Relaxed surfaces of Pd16B3 (C2/c)

Miller indices refer to the conventional cell with roughly a = 16.2 Å, b = 8.1 Å, c = 9.0 Å, beta = 116.7°. A slab's termination, or an adsorbate's site, needn't be the most stable one. Unless it was free, the lattice is the bulk crystal's, which may come from another functional.

A (001) slab with H added as an adsorbate (B12HPd64), relaxed in RPBE with the first 38 atoms held:
77
Lattice="8.2469 0 0 4.1234 8.2416 0 0 0 28.6774" pbc="T T F"
Pd 3.089 1.009 5.941
Pd 5.19 3.081 5.94
Pd 9.277 3.108 5.912
Pd 3.074 5.127 5.927
Pd 7.183 5.187 5.938
Pd 5.11 7.244 5.913
Pd 9.301 7.253 5.941
Pd 7.213 1.058 6.044
B 3.153 3.027 5.964
B 9.21 5.22 5.967
Pd 5.147 1.029 7.947
Pd 7.218 3.117 7.942
Pd 1.031 1.077 7.972
Pd 3.104 3.091 8.035
Pd 5.158 5.136 7.958
Pd 9.269 5.167 8.035
B 5.15 7.229 7.963
Pd 7.238 7.227 7.966
Pd 11.307 7.217 7.975
Pd 3.031 1.037 10.032
B 5.09 0.98 10.025
Pd 7.23 1.028 10.025
Pd 5.14 3.114 10.029
Pd 9.339 3.104 10.022
B 7.28 3.161 10.029
Pd 3.094 5.16 9.981
Pd 7.219 5.218 10.03
Pd 9.274 7.165 10.025
Pd 5.152 7.223 10.073
Pd 1.023 1.045 12.039
Pd 7.221 7.209 12.04
Pd 5.146 1.033 12.106
Pd 3.087 3.075 12.074
Pd 7.221 3.11 12.105
B 3.094 5.16 12.072
Pd 5.181 5.16 12.072
Pd 9.255 5.16 12.072
Pd 11.334 7.245 12.071
Pd 7.156 1.041 14.114
B 0.968 1.101 14.12
Pd 3.108 1.051 14.127
Pd 5.154 3.099 14.066
Pd 9.276 3.161 14.122
Pd 7.222 5.104 14.118
Pd 5.139 7.207 14.118
B 7.283 7.161 14.117
Pd 9.344 7.215 14.133
Pd 3.092 5.165 14.168
Pd 1.013 1.048 16.192
Pd 5.169 1.01 16.162
Pd 3.066 3.106 16.155
B 5.156 3.097 16.155
Pd 7.245 3.1 16.16
Pd 5.158 5.184 16.156
Pd 9.272 5.155 16.153
Pd 7.227 7.203 16.197
Pd 11.351 7.219 16.152
Pd 3.09 1.04 18.116
Pd 7.218 1.092 18.229
Pd 9.273 3.041 18.22
Pd 5.16 3.096 18.242
Pd 3.111 5.132 18.221
B 9.212 5.106 18.245
Pd 7.151 5.154 18.224
Pd 5.221 7.227 18.216
Pd 9.269 7.242 18.242
B 11.41 7.271 18.25
B 3.093 1.041 20.194
Pd 5.154 1.042 20.243
Pd 1.026 1.06 20.236
Pd 3.105 3.095 20.24
Pd 7.192 3.102 20.209
Pd 5.166 5.145 20.211
Pd 7.196 7.229 20.246
Pd 9.255 5.129 20.282
Pd 11.382 7.205 20.286
H 6.124 4.073 21.122

A (001) slab with H added as an adsorbate (B12HPd64), relaxed in RPBE with the first 38 atoms held:
77
Lattice="8.2469 0 0 4.1234 8.2416 0 0 0 28.6774" pbc="T T F"
Pd 5.156 1.035 5.932
Pd 1.028 1.06 5.933
Pd 3.111 3.095 5.938
Pd 9.246 5.118 5.907
Pd 7.189 7.216 5.936
Pd 11.381 7.193 5.903
B 3.091 1.035 5.972
Pd 7.184 3.097 6.007
Pd 5.176 5.133 6.013
Pd 7.219 1.088 7.948
Pd 5.153 3.085 7.932
Pd 9.263 7.231 7.943
B 11.402 7.272 7.944
Pd 3.092 1.036 8.049
Pd 9.269 3.036 7.959
Pd 3.11 5.133 7.961
B 9.216 5.096 7.95
Pd 7.154 5.151 7.968
Pd 5.215 7.224 7.968
Pd 1.025 1.047 9.981
Pd 5.159 1.011 10.013
Pd 3.066 3.096 10.014
B 5.153 3.096 10.014
Pd 7.238 3.096 10.014
Pd 9.272 5.145 10.047
Pd 5.159 5.181 10.015
Pd 7.224 7.21 9.981
Pd 11.347 7.223 10.047
Pd 3.094 5.159 12.013
Pd 7.155 1.04 12.065
B 0.967 1.097 12.057
Pd 3.107 1.05 12.057
Pd 5.152 3.096 12.106
Pd 9.274 3.155 12.057
Pd 7.219 5.101 12.062
Pd 5.14 7.205 12.062
B 7.28 7.158 12.062
Pd 9.339 7.215 12.054
Pd 1.022 1.041 14.141
Pd 5.147 1.029 14.072
Pd 3.088 3.072 14.102
Pd 7.22 3.108 14.074
B 3.093 5.158 14.104
Pd 5.181 5.16 14.109
Pd 9.254 5.161 14.107
Pd 7.214 7.209 14.142
Pd 11.339 7.245 14.112
Pd 3.032 1.027 16.144
Pd 5.141 3.111 16.147
Pd 9.337 3.103 16.144
Pd 7.21 5.219 16.149
Pd 5.149 7.227 16.128
B 5.091 0.977 16.155
Pd 7.231 1.028 16.158
B 7.28 3.163 16.151
Pd 3.104 5.162 16.192
Pd 9.27 7.163 16.15
Pd 3.1 3.092 18.141
Pd 9.269 5.169 18.138
Pd 5.149 1.025 18.231
Pd 1.038 1.081 18.214
Pd 7.216 3.112 18.238
Pd 5.157 5.134 18.22
B 5.146 7.232 18.231
Pd 7.233 7.223 18.221
Pd 11.305 7.211 18.207
Pd 3.082 1.01 20.243
Pd 7.211 1.056 20.162
B 3.122 3.022 20.213
Pd 3.07 5.12 20.241
Pd 7.178 5.194 20.24
B 9.2 5.225 20.205
Pd 5.187 3.084 20.251
Pd 9.264 3.111 20.274
Pd 5.099 7.239 20.275
Pd 9.302 7.252 20.255
H 6.131 1.882 21.14

A (001) slab with H added as an adsorbate (B12HPd64), relaxed in RPBE with the first 38 atoms held:
77
Lattice="8.2469 0 0 4.1234 8.2416 0 0 0 28.6774" pbc="T T F"
Pd 5.156 1.035 5.932
Pd 1.028 1.06 5.933
Pd 3.111 3.095 5.938
Pd 9.246 5.118 5.907
Pd 7.189 7.216 5.936
Pd 11.381 7.193 5.903
B 3.091 1.035 5.972
Pd 7.184 3.097 6.007
Pd 5.176 5.133 6.013
Pd 7.219 1.088 7.948
Pd 5.153 3.085 7.932
Pd 9.263 7.231 7.943
B 11.402 7.272 7.944
Pd 3.092 1.036 8.049
Pd 9.269 3.036 7.959
Pd 3.11 5.133 7.961
B 9.216 5.096 7.95
Pd 7.154 5.151 7.968
Pd 5.215 7.224 7.968
Pd 1.025 1.047 9.981
Pd 5.159 1.011 10.013
Pd 3.066 3.096 10.014
B 5.153 3.096 10.014
Pd 7.238 3.096 10.014
Pd 9.272 5.145 10.047
Pd 5.159 5.181 10.015
Pd 7.224 7.21 9.981
Pd 11.347 7.223 10.047
Pd 3.094 5.159 12.013
Pd 7.155 1.04 12.065
B 0.967 1.097 12.057
Pd 3.107 1.05 12.057
Pd 5.152 3.096 12.106
Pd 9.274 3.155 12.057
Pd 7.219 5.101 12.062
Pd 5.14 7.205 12.062
B 7.28 7.158 12.062
Pd 9.339 7.215 12.054
Pd 1.025 1.038 14.141
Pd 5.147 1.027 14.071
Pd 3.091 3.071 14.103
Pd 7.223 3.106 14.072
B 3.095 5.155 14.106
Pd 5.183 5.159 14.109
Pd 9.256 5.158 14.11
Pd 7.215 7.206 14.142
Pd 11.341 7.241 14.111
Pd 3.034 1.022 16.145
Pd 5.141 3.107 16.147
Pd 9.346 3.098 16.149
B 7.284 3.159 16.144
Pd 5.154 7.217 16.129
Pd 9.273 7.161 16.15
B 5.094 0.974 16.151
Pd 7.234 1.022 16.156
Pd 3.108 5.161 16.195
Pd 7.215 5.216 16.152
Pd 9.286 5.171 18.137
Pd 5.143 1.012 18.227
Pd 1.049 1.059 18.205
Pd 3.106 3.077 18.152
Pd 7.228 3.104 18.219
Pd 5.153 5.13 18.223
B 5.155 7.218 18.237
Pd 7.244 7.207 18.232
Pd 11.306 7.219 18.223
Pd 3.082 0.998 20.249
Pd 7.232 1.083 20.159
B 3.154 3.013 20.228
Pd 5.196 3.066 20.244
Pd 3.076 5.111 20.25
Pd 7.194 5.149 20.249
B 9.219 5.23 20.203
Pd 9.304 7.254 20.25
Pd 9.271 3.113 20.29
Pd 5.109 7.214 20.281
H 7.248 2.755 20.615

A (001) slab with S added as an adsorbate (B12Pd64S), relaxed in RPBE with the first 38 atoms held:
77
Lattice="8.2469 0 0 4.1234 8.2416 0 0 0 28.6774" pbc="T T F"
Pd 3.089 1.009 5.941
Pd 5.19 3.081 5.94
Pd 9.277 3.108 5.912
Pd 3.074 5.127 5.927
Pd 7.183 5.187 5.938
Pd 5.11 7.244 5.913
Pd 9.301 7.253 5.941
Pd 7.213 1.058 6.044
B 3.153 3.027 5.964
B 9.21 5.22 5.967
Pd 5.147 1.029 7.947
Pd 7.218 3.117 7.942
Pd 1.031 1.077 7.972
Pd 3.104 3.091 8.035
Pd 5.158 5.136 7.958
Pd 9.269 5.167 8.035
B 5.15 7.229 7.963
Pd 7.238 7.227 7.966
Pd 11.307 7.217 7.975
Pd 3.031 1.037 10.032
B 5.09 0.98 10.025
Pd 7.23 1.028 10.025
Pd 5.14 3.114 10.029
Pd 9.339 3.104 10.022
B 7.28 3.161 10.029
Pd 3.094 5.16 9.981
Pd 7.219 5.218 10.03
Pd 9.274 7.165 10.025
Pd 5.152 7.223 10.073
Pd 1.023 1.045 12.039
Pd 7.221 7.209 12.04
Pd 5.146 1.033 12.106
Pd 3.087 3.075 12.074
Pd 7.221 3.11 12.105
B 3.094 5.16 12.072
Pd 5.181 5.16 12.072
Pd 9.255 5.16 12.072
Pd 11.334 7.245 12.071
Pd 7.15 1.039 14.115
B 0.961 1.104 14.118
Pd 3.1 1.052 14.127
Pd 5.149 3.101 14.058
Pd 9.27 3.162 14.123
Pd 7.22 5.106 14.121
Pd 5.132 7.209 14.12
B 7.275 7.162 14.114
Pd 9.337 7.214 14.134
Pd 3.084 5.17 14.17
B 5.146 3.102 16.139
Pd 5.157 1.01 16.159
Pd 0.996 1.054 16.193
Pd 3.051 3.109 16.152
Pd 7.238 3.105 16.161
Pd 5.143 5.193 16.155
Pd 9.27 5.151 16.166
Pd 7.214 7.202 16.194
Pd 11.334 7.226 16.164
Pd 3.065 1.028 18.116
Pd 7.208 1.095 18.238
Pd 9.268 3.024 18.249
Pd 5.138 3.09 18.203
Pd 3.093 5.137 18.238
Pd 7.15 5.16 18.212
Pd 5.203 7.218 18.22
Pd 9.241 7.251 18.249
B 9.206 5.098 18.259
B 11.385 7.277 18.263
B 2.992 0.943 20.161
Pd 7.222 3.109 20.219
Pd 5.138 5.19 20.217
Pd 0.974 1.038 20.267
Pd 5.096 1.053 20.326
Pd 3.102 3.043 20.318
Pd 9.266 5.106 20.29
Pd 7.181 7.169 20.26
Pd 11.327 7.226 20.293
S 5.247 3.21 21.36

A (001) slab with S added as an adsorbate (B12Pd64S), relaxed in RPBE with the first 38 atoms held:
77
Lattice="8.2469 0 0 4.1234 8.2416 0 0 0 28.6774" pbc="T T F"
Pd 5.156 1.035 5.932
Pd 1.028 1.06 5.933
Pd 3.111 3.095 5.938
Pd 9.246 5.118 5.907
Pd 7.189 7.216 5.936
Pd 11.381 7.193 5.903
B 3.091 1.035 5.972
Pd 7.184 3.097 6.007
Pd 5.176 5.133 6.013
Pd 7.219 1.088 7.948
Pd 5.153 3.085 7.932
Pd 9.263 7.231 7.943
B 11.402 7.272 7.944
Pd 3.092 1.036 8.049
Pd 9.269 3.036 7.959
Pd 3.11 5.133 7.961
B 9.216 5.096 7.95
Pd 7.154 5.151 7.968
Pd 5.215 7.224 7.968
Pd 1.025 1.047 9.981
Pd 5.159 1.011 10.013
Pd 3.066 3.096 10.014
B 5.153 3.096 10.014
Pd 7.238 3.096 10.014
Pd 9.272 5.145 10.047
Pd 5.159 5.181 10.015
Pd 7.224 7.21 9.981
Pd 11.347 7.223 10.047
Pd 3.094 5.159 12.013
Pd 7.155 1.04 12.065
B 0.967 1.097 12.057
Pd 3.107 1.05 12.057
Pd 5.152 3.096 12.106
Pd 9.274 3.155 12.057
Pd 7.219 5.101 12.062
Pd 5.14 7.205 12.062
B 7.28 7.158 12.062
Pd 9.339 7.215 12.054
Pd 1.018 1.038 14.14
Pd 5.146 1.029 14.062
Pd 3.083 3.075 14.107
Pd 7.222 3.108 14.081
B 3.091 5.161 14.102
Pd 5.179 5.161 14.109
Pd 9.252 5.158 14.106
Pd 7.212 7.205 14.143
Pd 11.339 7.246 14.116
Pd 3.021 1.024 16.136
B 5.087 0.971 16.134
Pd 5.14 3.113 16.14
Pd 5.151 7.219 16.141
Pd 9.265 7.155 16.145
Pd 7.236 1.024 16.163
Pd 9.328 3.098 16.156
B 7.272 3.156 16.163
Pd 3.096 5.165 16.195
Pd 7.209 5.216 16.16
Pd 3.083 3.096 18.121
Pd 5.132 1.031 18.185
Pd 5.147 5.108 18.242
Pd 9.26 5.161 18.165
B 5.151 7.209 18.249
Pd 7.225 7.22 18.215
Pd 11.321 7.203 18.192
Pd 1.053 1.075 18.259
Pd 7.22 3.112 18.252
Pd 7.216 1.025 20.171
B 3.073 3.08 20.153
B 9.163 5.125 20.235
Pd 9.278 7.204 20.191
Pd 9.243 3.045 20.323
Pd 5.15 3.073 20.312
Pd 3.042 5.139 20.252
Pd 7.156 5.161 20.261
Pd 5.141 7.252 20.287
Pd 3.156 1.033 20.353
S 5.322 0.963 21.461
